Relaxed point defects in MgZnS2 (P-4m2)

Each is one defect in a periodic cell, named by the atoms that it adds and removes. Nearby atoms may have rearranged, and its site needn't be the most stable one. Unless it was free, the lattice is the bulk crystal's, which may come from another functional.

One Mg vacancy (Mg15S32Zn16), relaxed in r2SCAN+rVV10:
63
Lattice="0 0 -11.0632 -7.7743 7.7743 -5.5316 15.5486 0 11.0632" pbc="T T T"
Mg -3.855 3.906 -11.119
Mg 0.011 7.722 -11.029
S 0.591 1.583 -10.267
S -0.031 5.725 -9.61
S -3.928 5.838 -9.6
Zn 2.105 1.877 -8.449
Zn -1.959 5.815 -8.298
Zn 1.929 5.794 -8.291
S 1.914 3.789 -7.063
S 1.951 0.009 -7.027
S -1.937 3.846 -6.996
S -2.049 7.743 -6.985
S 1.912 7.746 -6.991
Mg 3.964 7.745 -5.638
Mg 0.05 0.05 -5.532
Mg 3.853 0.032 -5.54
Mg 3.841 3.841 -5.532
Mg -3.869 3.919 -5.476
Mg 0.032 3.853 -5.524
Mg 7.745 3.964 -5.426
S 7.746 1.912 -4.073
S -0.015 5.844 -4.12
S 3.895 5.839 -4.142
S -3.899 5.856 -4.054
S 7.787 5.945 -4.139
S 3.789 1.914 -4.001
S 0.009 1.951 -4.036
Zn 5.903 5.791 -2.896
Zn 1.965 5.954 -2.862
Zn 5.794 1.929 -2.773
Zn 9.697 1.923 -2.766
Zn -1.94 5.834 -2.766
Zn 9.615 5.806 -2.808
Zn 1.877 2.105 -2.614
S -1.918 3.875 -1.478
S 5.819 3.885 -1.495
S 2.007 4.11 -1.481
S 9.723 3.871 -1.448
S 5.837 7.716 -1.434
S -1.93 7.759 -1.412
S 1.583 0.591 -0.796
Mg 0.072 3.829 -0.099
Mg 7.744 3.884 -0.051
Mg 7.722 0.011 -0.035
Mg 3.919 3.919 0
Mg 3.829 0.072 0.099
Mg 3.884 7.744 0.05
S 11.623 1.939 1.395
S 7.808 1.955 1.438
S 7.716 5.837 1.433
S 4.11 2.007 1.48
S 3.885 5.819 1.494
Zn 9.64 5.395 2.503
Zn 9.7 1.926 2.766
Zn 5.954 1.965 2.861
Zn 5.791 5.903 2.896
Zn 13.169 1.865 3.028
S 9.729 0.034 4.093
S 9.714 3.849 4.137
S 5.839 3.895 4.142
S 11.645 1.948 6.98
Zn 13.581 1.841 8.34
S 13.719 0.013 9.67
